Relaxed structures from a DFT study of a neutral C atom on Si's site in Cl-covered Si(001)-2×1

They can include metastable forms and reference structures, such as a clean host or a free molecule. Learned potentials proposed many of the starting structures, and made any amorphous part.

A slab (CCl16H32Si223), relaxed in r2SCAN+rVV10 with the first 64 atoms held:
272
Lattice="15.3748 0 0 0 15.3748 0 0 0 32.5" pbc="T T F"
H 1.133 1.922 6
H 2.711 1.922 6
H 4.977 1.922 6
H 6.554 1.922 6
H 8.82 1.922 6
H 10.398 1.922 6
H 12.664 1.922 6
H 14.242 1.922 6
H 1.133 5.766 6
H 2.711 5.766 6
H 4.977 5.766 6
H 6.554 5.766 6
H 8.82 5.766 6
H 10.398 5.766 6
H 12.664 5.766 6
H 14.242 5.766 6
H 1.133 9.609 6
H 2.711 9.609 6
H 4.977 9.609 6
H 6.554 9.609 6
H 8.82 9.609 6
H 10.398 9.609 6
H 12.664 9.609 6
H 14.242 9.609 6
H 1.133 13.453 6
H 2.711 13.453 6
H 4.977 13.453 6
H 6.554 13.453 6
H 8.82 13.453 6
H 10.398 13.453 6
H 12.664 13.453 6
H 14.242 13.453 6
Si 0 1.922 6.968
Si 3.844 1.922 6.968
Si 7.687 1.922 6.968
Si 11.531 1.922 6.968
Si 0 5.766 6.968
Si 3.844 5.766 6.968
Si 7.687 5.766 6.968
Si 11.531 5.766 6.968
Si 0 9.609 6.968
Si 3.844 9.609 6.968
Si 7.687 9.609 6.968
Si 11.531 9.609 6.968
Si 0 13.453 6.968
Si 3.844 13.453 6.968
Si 7.687 13.453 6.968
Si 11.531 13.453 6.968
Si 0 0 8.327
Si 3.844 0 8.327
Si 7.687 0 8.327
Si 11.531 0 8.327
Si 0 3.844 8.327
Si 3.844 3.844 8.327
Si 7.687 3.844 8.327
Si 11.531 3.844 8.327
Si 0 7.687 8.327
Si 3.844 7.687 8.327
Si 7.687 7.687 8.327
Si 11.531 7.687 8.327
Si 0 11.531 8.327
Si 3.844 11.531 8.327
Si 7.687 11.531 8.327
Si 11.531 11.531 8.327
Si 1.926 0.008 9.686
Si 5.765 0.002 9.685
Si 9.61 0.002 9.679
Si 13.449 0.007 9.692
Si 1.923 3.845 9.681
Si 5.766 3.845 9.685
Si 9.609 3.845 9.679
Si 13.451 3.845 9.687
Si 1.923 7.686 9.681
Si 5.766 7.686 9.685
Si 9.609 7.686 9.679
Si 13.451 7.686 9.687
Si 1.925 11.523 9.686
Si 5.765 11.529 9.685
Si 9.61 11.529 9.679
Si 13.449 11.524 9.692
Si 5.765 1.925 11.045
Si 9.609 1.925 11.034
Si 1.926 5.766 11.037
Si 5.768 5.766 11.045
Si 9.607 5.766 11.033
Si 13.448 5.766 11.048
Si 5.766 9.606 11.045
Si 9.609 9.606 11.034
Si 1.922 13.453 11.03
Si 5.765 13.453 11.04
Si 9.61 13.453 11.028
Si 13.452 13.453 11.041
Si 1.934 1.935 11.051
Si 13.441 1.933 11.06
Si 1.934 9.597 11.051
Si 13.441 9.598 11.06
Si 0.006 1.927 12.397
Si 3.857 1.946 12.423
Si 7.694 1.922 12.391
Si 11.505 1.944 12.422
Si 0.006 5.765 12.392
Si 3.844 5.766 12.401
Si 7.695 5.765 12.398
Si 11.517 5.766 12.401
Si 0.006 9.603 12.397
Si 3.857 9.586 12.423
Si 7.694 9.609 12.391
Si 11.505 9.587 12.422
Si 0.006 13.453 12.391
Si 3.837 13.453 12.39
Si 7.694 13.453 12.388
Si 11.524 13.453 12.391
Si 0.009 0.001 13.747
Si 3.836 0.002 13.747
Si 11.518 0.002 13.748
Si 0.009 11.529 13.747
Si 3.836 11.53 13.747
Si 7.698 11.532 13.743
Si 11.518 11.53 13.748
Si 7.698 15.373 13.743
Si 0.008 3.85 13.753
Si 7.697 3.84 13.751
Si 3.871 3.878 13.798
Si 11.487 3.876 13.795
Si 0.009 7.681 13.753
Si 3.871 7.654 13.798
Si 7.697 7.691 13.751
Si 11.487 7.656 13.795
Si 1.922 0.002 15.122
Si 5.768 0 15.078
Si 9.607 0 15.122
Si 13.451 0.002 15.081
Si 1.927 3.849 15.126
Si 13.446 3.851 15.087
Si 1.927 7.682 15.125
Si 13.446 7.681 15.087
Si 1.922 11.529 15.121
Si 5.768 11.531 15.078
Si 9.607 11.532 15.122
Si 13.451 11.529 15.081
Si 5.822 3.895 15.154
Si 9.555 3.888 15.191
Si 5.822 7.636 15.154
Si 9.555 7.643 15.191
Si 5.773 1.925 16.419
Si 13.449 1.925 16.428
Si 13.403 5.766 16.436
Si 5.773 9.606 16.419
Si 13.449 9.606 16.428
Si 5.765 13.453 16.422
Si 13.451 13.453 16.426
Si 1.924 1.925 16.485
Si 9.604 1.924 16.482
Si 1.961 5.766 16.487
Si 1.924 9.607 16.485
Si 9.605 9.607 16.482
Si 1.921 13.453 16.483
Si 9.607 13.453 16.485
Si 6.041 5.766 16.626
Si 9.334 5.766 16.669
Si 3.881 1.929 17.805
Si 11.558 1.929 17.812
Si 15.344 1.925 17.808
Si 7.657 2.016 17.8
Si 3.961 5.765 17.807
C 7.662 5.766 17.802
Si 11.465 5.765 17.814
Si 15.34 5.766 17.805
Si 7.657 9.516 17.799
Si 3.881 9.602 17.805
Si 11.558 9.602 17.812
Si 15.344 9.607 17.808
Si 3.874 13.453 17.807
Si 7.653 13.453 17.805
Si 11.561 13.453 17.811
Si 15.343 13.453 17.808
Si 7.655 4.123 18.959
Si 7.655 7.409 18.959
Si 7.641 0.045 19.146
Si 7.641 11.486 19.146
Si 3.89 0.004 19.157
Si 11.577 0.003 19.164
Si 15.33 0.001 19.162
Si 15.33 3.849 19.162
Si 3.888 3.853 19.161
Si 11.576 3.853 19.17
Si 3.888 7.678 19.161
Si 11.576 7.678 19.17
Si 15.33 7.683 19.162
Si 3.89 11.527 19.157
Si 11.577 11.528 19.164
Si 15.33 11.53 19.162
Si 9.563 3.9 20.349
Si 9.564 7.631 20.349
Si 1.923 0.003 20.421
Si 9.6 0.007 20.412
Si 1.921 3.85 20.422
Si 1.921 7.682 20.422
Si 1.923 11.528 20.421
Si 9.6 11.524 20.412
Si 5.817 3.906 20.521
Si 5.817 7.625 20.521
Si 5.773 0.009 20.592
Si 13.456 0.001 20.61
Si 13.458 3.849 20.61
Si 13.458 7.682 20.61
Si 5.773 11.522 20.592
Si 13.456 11.53 20.61
Si 1.917 1.928 21.743
Si 9.564 1.961 21.687
Si 9.613 5.766 21.743
Si 1.917 9.603 21.743
Si 9.564 9.57 21.687
Si 1.927 13.453 21.742
Si 9.599 13.453 21.733
Si 1.92 5.766 21.754
Si 5.796 1.964 21.93
Si 5.796 9.567 21.929
Si 13.453 1.927 21.995
Si 5.764 5.766 21.982
Si 13.459 5.766 22.007
Si 13.453 9.604 21.995
Si 5.775 13.453 21.975
Si 13.464 13.453 22.001
Si 0.097 1.925 23.242
Si 3.772 1.947 23.19
Si 7.777 1.934 23.215
Si 11.404 1.947 23.179
Si 0.101 5.766 23.25
Si 3.752 5.766 23.23
Si 7.78 5.766 23.224
Si 11.435 5.766 23.233
Si 0.097 9.607 23.243
Si 3.773 9.584 23.19
Si 7.777 9.597 23.215
Si 11.404 9.584 23.179
Si 0.113 13.453 23.245
Si 3.764 13.453 23.214
Si 7.779 13.453 23.226
Si 11.431 13.453 23.214
Si 0.747 0.007 24.445
Si 3.17 0.015 24.413
Si 8.394 0.007 24.425
Si 10.807 0.014 24.4
Si 3.143 3.842 24.44
Si 8.396 3.848 24.441
Si 10.81 3.845 24.437
Si 3.143 7.689 24.44
Si 8.396 7.683 24.441
Si 10.81 7.686 24.437
Si 0.747 11.525 24.445
Si 3.17 11.516 24.413
Si 8.394 11.524 24.424
Si 10.806 11.517 24.4
Si 0.726 3.842 24.457
Si 0.726 7.689 24.457
Cl 3.89 0.018 26.342
Cl 11.549 0.046 26.321
Cl 3.889 11.514 26.342
Cl 11.549 11.485 26.321
Cl 0.079 0.002 26.393
Cl 7.711 0.018 26.366
Cl 0.033 3.841 26.395
Cl 3.86 3.834 26.369
Cl 7.69 3.844 26.375
Cl 11.533 3.829 26.364
Cl 0.033 7.69 26.395
Cl 3.86 7.698 26.369
Cl 7.69 7.688 26.375
Cl 11.533 7.703 26.364
Cl 0.08 11.529 26.393
Cl 7.71 11.513 26.366

A slab (CCl16H32Si223), relaxed in r2SCAN+rVV10 with the first 64 atoms held:
272
Lattice="15.3748 0 0 0 15.3748 0 0 0 32.5" pbc="T T F"
H 1.133 1.922 6
H 2.711 1.922 6
H 4.977 1.922 6
H 6.554 1.922 6
H 8.82 1.922 6
H 10.398 1.922 6
H 12.664 1.922 6
H 14.242 1.922 6
H 1.133 5.766 6
H 2.711 5.766 6
H 4.977 5.766 6
H 6.554 5.766 6
H 8.82 5.766 6
H 10.398 5.766 6
H 12.664 5.766 6
H 14.242 5.766 6
H 1.133 9.609 6
H 2.711 9.609 6
H 4.977 9.609 6
H 6.554 9.609 6
H 8.82 9.609 6
H 10.398 9.609 6
H 12.664 9.609 6
H 14.242 9.609 6
H 1.133 13.453 6
H 2.711 13.453 6
H 4.977 13.453 6
H 6.554 13.453 6
H 8.82 13.453 6
H 10.398 13.453 6
H 12.664 13.453 6
H 14.242 13.453 6
Si 0 1.922 6.968
Si 3.844 1.922 6.968
Si 7.687 1.922 6.968
Si 11.531 1.922 6.968
Si 0 5.766 6.968
Si 3.844 5.766 6.968
Si 7.687 5.766 6.968
Si 11.531 5.766 6.968
Si 0 9.609 6.968
Si 3.844 9.609 6.968
Si 7.687 9.609 6.968
Si 11.531 9.609 6.968
Si 0 13.453 6.968
Si 3.844 13.453 6.968
Si 7.687 13.453 6.968
Si 11.531 13.453 6.968
Si 0 0 8.327
Si 3.844 0 8.327
Si 7.687 0 8.327
Si 11.531 0 8.327
Si 0 3.844 8.327
Si 3.844 3.844 8.327
Si 7.687 3.844 8.327
Si 11.531 3.844 8.327
Si 0 7.687 8.327
Si 3.844 7.687 8.327
Si 7.687 7.687 8.327
Si 11.531 7.687 8.327
Si 0 11.531 8.327
Si 3.844 11.531 8.327
Si 7.687 11.531 8.327
Si 11.531 11.531 8.327
Si 1.922 0 9.676
Si 5.768 0 9.683
Si 9.607 0 9.677
Si 13.453 0 9.682
Si 1.922 3.844 9.674
Si 13.453 3.843 9.68
Si 5.784 3.874 9.708
Si 9.591 3.874 9.702
Si 1.922 7.687 9.672
Si 5.763 7.687 9.682
Si 9.612 7.687 9.676
Si 13.453 7.687 9.678
Si 1.922 11.531 9.674
Si 5.784 11.501 9.708
Si 9.591 11.5 9.702
Si 13.453 11.532 9.68
Si 1.924 1.923 11.026
Si 5.769 1.931 11.033
Si 9.606 1.931 11.022
Si 13.451 1.923 11.037
Si 1.924 5.767 11.022
Si 13.452 5.766 11.032
Si 1.924 9.608 11.022
Si 13.452 9.609 11.032
Si 5.769 13.444 11.033
Si 9.606 13.444 11.022
Si 1.924 13.452 11.026
Si 13.451 13.452 11.037
Si 5.81 5.814 11.094
Si 9.564 5.814 11.084
Si 5.81 9.561 11.094
Si 9.564 9.56 11.084
Si 0.007 1.922 12.383
Si 3.841 1.926 12.382
Si 11.521 1.925 12.382
Si 7.694 1.968 12.381
Si 0.007 5.765 12.378
Si 3.842 5.772 12.375
Si 11.521 5.771 12.374
Si 0.007 9.609 12.378
Si 3.843 9.603 12.375
Si 11.521 9.604 12.374
Si 3.841 13.45 12.382
Si 7.694 13.407 12.381
Si 11.521 13.45 12.382
Si 0.007 13.452 12.383
Si 7.693 6.036 12.563
Si 7.694 9.338 12.563
Si 0.01 0 13.736
Si 3.837 0 13.733
Si 7.698 0 13.723
Si 11.518 0 13.733
Si 0.01 3.845 13.735
Si 3.841 3.851 13.733
Si 7.697 3.936 13.731
Si 11.513 3.85 13.733
Si 0.01 7.687 13.73
Si 3.932 7.688 13.726
C 7.694 7.687 13.717
Si 11.43 7.688 13.723
Si 7.697 11.439 13.731
Si 0.01 11.529 13.735
Si 3.841 11.525 13.733
Si 11.513 11.525 13.733
Si 6.047 7.687 14.864
Si 9.33 7.687 14.895
Si 1.924 0 15.108
Si 5.771 0 15.062
Si 9.604 0 15.104
Si 13.451 0 15.066
Si 1.927 3.846 15.105
Si 5.775 3.846 15.066
Si 9.599 3.846 15.107
Si 13.449 3.846 15.063
Si 1.969 7.687 15.092
Si 13.408 7.687 15.051
Si 1.926 11.529 15.105
Si 5.775 11.529 15.066
Si 9.599 11.529 15.107
Si 13.448 11.529 15.063
Si 5.824 5.815 16.333
Si 5.824 9.559 16.333
Si 5.772 1.921 16.408
Si 13.45 1.924 16.409
Si 9.548 5.817 16.387
Si 13.445 5.773 16.401
Si 9.548 9.558 16.387
Si 13.445 9.601 16.401
Si 5.772 13.454 16.408
Si 13.45 13.451 16.409
Si 1.925 1.924 16.469
Si 9.603 1.922 16.467
Si 1.93 5.774 16.46
Si 1.929 9.601 16.46
Si 1.925 13.451 16.469
Si 9.603 13.453 16.467
Si 3.914 5.801 17.736
Si 11.52 5.801 17.736
Si 3.913 9.574 17.736
Si 11.52 9.573 17.736
Si 3.881 1.923 17.789
Si 7.656 1.921 17.799
Si 11.556 1.924 17.789
Si 15.344 1.924 17.791
Si 7.655 5.764 17.787
Si 15.344 5.774 17.782
Si 7.655 9.611 17.787
Si 15.343 9.601 17.782
Si 3.881 13.451 17.789
Si 7.656 13.454 17.799
Si 11.556 13.451 17.789
Si 15.344 13.451 17.791
Si 3.894 0 19.146
Si 11.572 0 19.146
Si 15.33 0 19.146
Si 7.642 3.846 19.149
Si 3.914 3.87 19.11
Si 11.551 3.871 19.11
Si 15.33 3.852 19.138
Si 3.9 7.687 19.136
Si 7.642 7.687 19.143
Si 11.564 7.687 19.135
Si 15.33 7.688 19.146
Si 3.913 11.505 19.11
Si 7.642 11.529 19.149
Si 11.551 11.504 19.11
Si 15.33 11.523 19.138
Si 7.642 0 19.156
Si 1.926 0 20.404
Si 9.61 0 20.416
Si 9.608 3.849 20.409
Si 1.939 3.861 20.38
Si 1.929 7.687 20.399
Si 9.606 7.687 20.411
Si 1.938 11.514 20.38
Si 9.608 11.526 20.408
Si 5.765 0 20.599
Si 13.449 0 20.588
Si 5.765 3.849 20.591
Si 13.436 3.86 20.565
Si 5.768 7.687 20.594
Si 13.445 7.687 20.583
Si 5.765 11.525 20.591
Si 13.436 11.514 20.565
Si 1.934 1.935 21.712
Si 9.612 1.926 21.736
Si 1.928 5.767 21.727
Si 9.608 5.767 21.739
Si 1.928 9.607 21.727
Si 9.608 9.607 21.739
Si 1.934 13.439 21.712
Si 9.612 13.448 21.735
Si 5.764 1.926 21.984
Si 13.443 1.934 21.962
Si 5.766 5.767 21.988
Si 13.447 5.767 21.975
Si 5.766 9.608 21.988
Si 13.447 9.607 21.975
Si 5.764 13.449 21.984
Si 13.443 13.441 21.962
Si 0.096 1.935 23.19
Si 3.744 1.926 23.219
Si 7.784 1.926 23.223
Si 11.437 1.926 23.223
Si 0.096 5.766 23.208
Si 3.746 5.766 23.224
Si 7.784 5.766 23.23
Si 11.435 5.767 23.227
Si 0.096 9.609 23.208
Si 3.746 9.608 23.224
Si 7.784 9.609 23.229
Si 11.435 9.608 23.227
Si 0.096 13.44 23.19
Si 3.744 13.449 23.219
Si 7.784 13.449 23.223
Si 11.437 13.449 23.223
Si 0.701 0 24.394
Si 3.117 0 24.421
Si 8.402 0 24.432
Si 10.82 0 24.433
Si 0.709 3.844 24.425
Si 3.125 3.845 24.436
Si 8.402 3.844 24.442
Si 10.819 3.845 24.441
Si 0.708 7.687 24.425
Si 3.125 7.687 24.437
Si 8.402 7.688 24.444
Si 10.818 7.687 24.442
Si 0.709 11.53 24.425
Si 3.125 11.53 24.436
Si 8.402 11.531 24.442
Si 10.818 11.53 24.441
Cl 15.35 0 26.322
Cl 3.802 0 26.362
Cl 7.693 0 26.365
Cl 11.515 0 26.371
Cl 3.825 3.843 26.371
Cl 7.695 3.842 26.375
Cl 11.523 3.845 26.375
Cl 15.366 3.839 26.354
Cl 3.824 7.688 26.373
Cl 7.695 7.687 26.377
Cl 11.523 7.687 26.376
Cl 15.368 7.687 26.356
Cl 3.825 11.532 26.372
Cl 7.694 11.533 26.375
Cl 11.523 11.53 26.375
Cl 15.366 11.536 26.354
